Relaxed structures: F-43m CdTe(111)B on Fm-3m Li2O(111)

4 cells of CdTe(111)B on 9 of Li2O(111), with [1-10] along [10-1]; the film is strained by +4.9% and +4.9% in the plane and −3.6% along its normal. The learned potential PET-MAD placed the film on the substrate, for up to three pairs of terminations. DFT then relaxed up to 6 Å on each side of the interface, with the rest of the substrate held and the rest of the film rigid, and the same atoms of each slab alone.

The strained slab of F-43m CdTe(111)B alone (24 Cd and 24 Te atoms), relaxed in r2SCAN+rVV10:
48
Lattice="9.6832 0 0 -4.8416 8.3859 0 0 0 33.6" pbc="T T F"
Cd 0.088 5.623 7.267
Te 4.918 2.847 7.903
Te -2.228 6.972 8.138
Te 2.393 6.979 8.142
Te 0.077 2.958 8.156
Cd 0.095 0.029 8.766
Cd 4.928 0.271 9.048
Cd 2.691 4.134 9.052
Cd 7.154 4.125 9.052
Te 0.072 0.052 11.631
Te 4.914 0.057 11.857
Te -2.353 4.244 11.859
Te 2.498 4.243 11.86
Cd 2.494 1.45 12.572
Cd 7.336 1.45 12.572
Cd 0.073 5.642 12.572
Cd 4.915 5.642 12.572
Te 2.496 1.45 15.405
Te 7.337 1.45 15.405
Te 0.075 5.643 15.405
Te 4.917 5.643 15.405
Cd 0.073 2.847 16.204
Cd 4.915 2.847 16.204
Cd -2.348 7.04 16.204
Cd 2.494 7.04 16.204
Te 0.075 2.848 19.037
Te 4.917 2.848 19.037
Te -2.346 7.04 19.037
Te 2.496 7.04 19.037
Cd 0.073 0.052 19.836
Cd 4.915 0.052 19.836
Cd -2.348 4.245 19.836
Cd 2.494 4.245 19.836
Te 0.075 0.052 22.67
Te 4.917 0.052 22.67
Te -2.346 4.245 22.67
Te 2.496 4.245 22.67
Cd 7.339 1.45 23.426
Cd 2.497 1.435 23.491
Cd 0.065 5.649 23.484
Cd 4.93 5.651 23.485
Te 2.487 1.294 26.328
Te 7.331 1.453 26.288
Cd 0.244 2.954 26.315
Cd 4.732 2.952 26.311
Te -0.072 5.725 26.321
Te 5.049 5.725 26.32
Cd 2.487 6.83 26.312

The interface (24 Cd, 126 Li, 63 O and 24 Te atoms), relaxed in r2SCAN+rVV10:
237
Lattice="9.6832 0 0 -4.8416 8.3859 0 0 0 56" pbc="T T F"
Li 0.002 1.861 7.461
Li 3.23 1.861 7.461
Li 6.457 1.861 7.461
Li -1.612 4.657 7.461
Li 1.616 4.657 7.461
Li 4.844 4.657 7.461
Li -3.226 7.452 7.461
Li 0.002 7.452 7.461
Li 3.23 7.452 7.461
O -1.611 2.794 8.088
O 1.616 2.794 8.088
O 4.844 2.794 8.088
O -3.225 5.589 8.088
O 0.002 5.589 8.088
O 3.23 5.589 8.088
O -4.839 8.385 8.088
O -1.611 8.385 8.088
O 1.616 8.385 8.088
Li 1.618 0.932 8.747
Li 4.846 0.932 8.747
Li 8.074 0.932 8.747
Li 0.004 3.727 8.747
Li 3.232 3.727 8.747
Li 6.46 3.727 8.747
Li -1.61 6.522 8.747
Li 1.618 6.522 8.747
Li 4.846 6.522 8.747
Li 1.614 2.793 10.059
Li 4.842 2.793 10.059
Li 8.07 2.793 10.059
Li 0 5.588 10.059
Li 3.228 5.588 10.059
Li 6.456 5.588 10.059
Li -1.613 8.383 10.059
Li 1.614 8.383 10.059
Li 4.842 8.383 10.059
O 1.619 0.931 10.716
O 4.846 0.931 10.716
O 8.074 0.931 10.716
O 0.005 3.727 10.716
O 3.232 3.727 10.716
O 6.46 3.727 10.716
O -1.609 6.522 10.716
O 1.619 6.522 10.716
O 4.846 6.522 10.716
Li 0.001 1.862 11.363
Li 3.229 1.862 11.363
Li 6.456 1.862 11.363
Li -1.613 4.657 11.363
Li 1.615 4.657 11.363
Li 4.843 4.657 11.363
Li -3.227 7.452 11.363
Li 0.001 7.452 11.363
Li 3.229 7.452 11.363
Li 1.614 0.932 12.668
Li 4.842 0.932 12.668
Li 8.069 0.932 12.668
Li 0 3.727 12.668
Li 3.228 3.727 12.668
Li 6.455 3.727 12.668
Li -1.614 6.522 12.668
Li 1.614 6.522 12.668
Li 4.842 6.522 12.668
O 0 1.863 13.327
O 3.228 1.863 13.327
O 6.455 1.863 13.327
O -1.614 4.659 13.327
O 1.614 4.659 13.327
O 4.842 4.659 13.327
O -3.228 7.454 13.327
O 0 7.454 13.327
O 3.228 7.454 13.327
Li 0 0 13.986
Li 3.228 0 13.986
Li 6.455 0 13.986
Li -1.614 2.795 13.986
Li 1.614 2.795 13.986
Li 4.842 2.795 13.986
Li -3.228 5.591 13.986
Li 0 5.591 13.986
Li 3.228 5.591 13.986
Li 0 1.863 15.304
Li 3.228 1.863 15.304
Li 6.455 1.863 15.304
Li -1.614 4.659 15.304
Li 1.614 4.659 15.304
Li 4.842 4.659 15.304
Li -3.228 7.454 15.304
Li 0 7.454 15.304
Li 3.228 7.454 15.304
O 0 0 15.962
O 3.228 0 15.962
O 6.455 0 15.962
O -1.614 2.795 15.962
O 1.614 2.795 15.962
O 4.842 2.795 15.962
O -3.228 5.591 15.962
O 0 5.591 15.962
O 3.228 5.591 15.962
Li 1.614 0.932 16.621
Li 4.842 0.932 16.621
Li 8.069 0.932 16.621
Li 0 3.727 16.621
Li 3.228 3.727 16.621
Li 6.455 3.727 16.621
Li -1.614 6.522 16.621
Li 1.614 6.522 16.621
Li 4.842 6.522 16.621
Li 0 0 17.939
Li 3.228 0 17.939
Li 6.455 0 17.939
Li -1.614 2.795 17.939
Li 1.614 2.795 17.939
Li 4.842 2.795 17.939
Li -3.228 5.591 17.939
Li 0 5.591 17.939
Li 3.228 5.591 17.939
O 1.614 0.932 18.598
O 4.842 0.932 18.598
O 8.069 0.932 18.598
O 0 3.727 18.598
O 3.228 3.727 18.598
O 6.455 3.727 18.598
O -1.614 6.522 18.598
O 1.614 6.522 18.598
O 4.842 6.522 18.598
Li 0 1.863 19.257
Li 3.228 1.863 19.257
Li 6.455 1.863 19.257
Li -1.614 4.659 19.257
Li 1.614 4.659 19.257
Li 4.842 4.659 19.257
Li -3.228 7.454 19.257
Li 0 7.454 19.257
Li 3.228 7.454 19.257
Li 1.61 0.932 20.572
Li 4.843 0.931 20.571
Li 8.069 0.932 20.573
Li -0.003 3.725 20.571
Li 3.226 3.727 20.569
Li 6.456 3.725 20.571
Li -1.615 6.522 20.567
Li 1.614 6.525 20.57
Li 4.84 6.525 20.572
O -0.003 1.863 21.237
O 3.226 1.866 21.224
O 6.456 1.863 21.237
O -1.616 4.653 21.219
O 1.615 4.657 21.223
O 4.839 4.658 21.226
O -3.234 7.457 21.219
O 0.004 7.458 21.216
O 3.227 7.456 21.236
Li 6.46 0.003 21.892
Li 9.677 0.003 21.893
Li 1.612 2.796 21.885
Li 4.84 2.795 21.885
Li 8.068 2.79 21.893
Li -3.227 5.592 21.875
Li -0.003 5.592 21.871
Li 3.225 5.591 21.885
Li -1.615 8.384 21.872
Li 0.007 1.868 23.23
Li 3.224 1.858 23.198
Li 6.445 1.868 23.228
Li -1.615 4.657 23.192
Li 1.606 4.662 23.197
Li 4.843 4.662 23.2
Li 3.226 7.444 23.228
Li -3.231 7.456 23.194
Li 0 7.455 23.187
O -3.221 5.596 23.831
O -0.008 5.597 23.818
O -1.613 8.377 23.821
O 1.614 2.797 23.871
O 4.835 2.796 23.872
O 8.065 2.797 23.892
O 3.223 5.587 23.87
O 1.609 8.385 23.89
O 4.84 8.384 23.891
Li 1.63 0.923 24.515
Li 4.818 0.923 24.509
Li 8.067 0.931 24.503
Li -0.001 3.749 24.513
Li 3.224 3.728 24.492
Li 6.449 3.748 24.514
Li -1.612 6.524 24.454
Li 1.594 6.508 24.509
Li 4.854 6.508 24.515
Te 3.021 0.951 27.281
Te 0.678 5.012 27.291
Te 5.352 5.007 27.252
Cd -1.835 4.356 28.314
Cd -3.645 7.495 28.317
Cd 3.02 3.654 28.387
Cd -0.022 7.495 28.352
Te -1.842 3.636 31.052
Te -4.281 7.857 31.053
Te 0.591 7.854 31.083
Te 3.002 3.654 31.193
Cd 0.582 2.262 31.862
Cd 5.415 2.264 31.864
Cd -1.855 6.447 31.882
Cd 3 6.443 31.862
Te 0.585 2.25 34.702
Te 5.427 2.25 34.702
Te -1.836 6.443 34.702
Te 3.006 6.443 34.702
Cd 3.005 0.851 35.501
Cd 7.847 0.851 35.501
Cd 0.585 5.044 35.501
Cd 5.426 5.044 35.501
Te 3.006 0.852 38.334
Te 7.847 0.852 38.334
Te 0.585 5.045 38.334
Te 5.427 5.045 38.334
Cd -1.836 3.646 39.133
Cd 3.005 3.646 39.133
Cd -4.257 7.839 39.133
Cd 0.585 7.839 39.133
Te -1.836 3.648 41.967
Te 3.006 3.648 41.967
Te -4.257 7.84 41.967
Te 0.585 7.84 41.967
Cd 0.585 2.248 42.766
Cd 5.426 2.248 42.766
Cd -1.836 6.441 42.766
Cd 3.005 6.441 42.766
Te 3.277 6.23 45.472
Te 5.413 2.127 45.633
Cd 5.697 4.917 45.613
Te -1.697 6.478 45.611
Te 0.352 2.35 45.826
Cd 2.775 0.937 45.86
Cd 7.486 0.344 46.748
Cd 0.858 5.227 46.741
Te 1.179 7.268 48.649

The strained slab of F-43m CdTe(111)B alone (24 Cd and 24 Te atoms), relaxed in r2SCAN+rVV10:
48
Lattice="9.6832 0 0 -4.8416 8.3859 0 0 0 34.56" pbc="T T F"
Te 2.969 0.916 6.575
Te 0.577 5.04 6.568
Te 5.358 5.04 6.565
Cd 2.97 3.677 7.609
Cd -1.876 4.335 7.681
Cd -3.704 7.519 7.667
Cd -0.042 7.52 7.671
Te -1.873 3.632 10.417
Te -4.31 7.853 10.413
Te 0.557 7.854 10.415
Te 2.967 3.654 10.451
Cd 0.569 2.262 11.201
Cd 5.37 2.267 11.199
Cd -1.875 6.446 11.226
Cd 2.967 6.429 11.199
Te 0.554 2.246 14.048
Te 5.396 2.246 14.048
Te -1.866 6.439 14.048
Te 2.975 6.439 14.048
Cd 2.975 0.847 14.847
Cd 7.816 0.847 14.847
Cd 0.554 5.04 14.847
Cd 5.396 5.04 14.847
Te 2.975 0.848 17.68
Te 7.817 0.848 17.68
Te 0.555 5.041 17.68
Te 5.396 5.041 17.68
Cd -1.867 3.642 18.479
Cd 2.975 3.642 18.479
Cd -4.288 7.835 18.479
Cd 0.554 7.835 18.479
Te -1.866 3.644 21.313
Te 2.975 3.644 21.313
Te -4.287 7.837 21.313
Te 0.555 7.837 21.313
Cd 0.554 2.244 22.112
Cd 5.396 2.244 22.112
Cd -1.867 6.437 22.112
Cd 2.975 6.437 22.112
Te 3.247 6.226 24.818
Te 5.382 2.123 24.979
Cd 5.666 4.913 24.959
Te -1.727 6.474 24.957
Cd 2.744 0.933 25.206
Te 0.322 2.346 25.172
Cd 7.455 0.34 26.094
Cd 0.827 5.223 26.087
Te 1.149 7.264 27.995
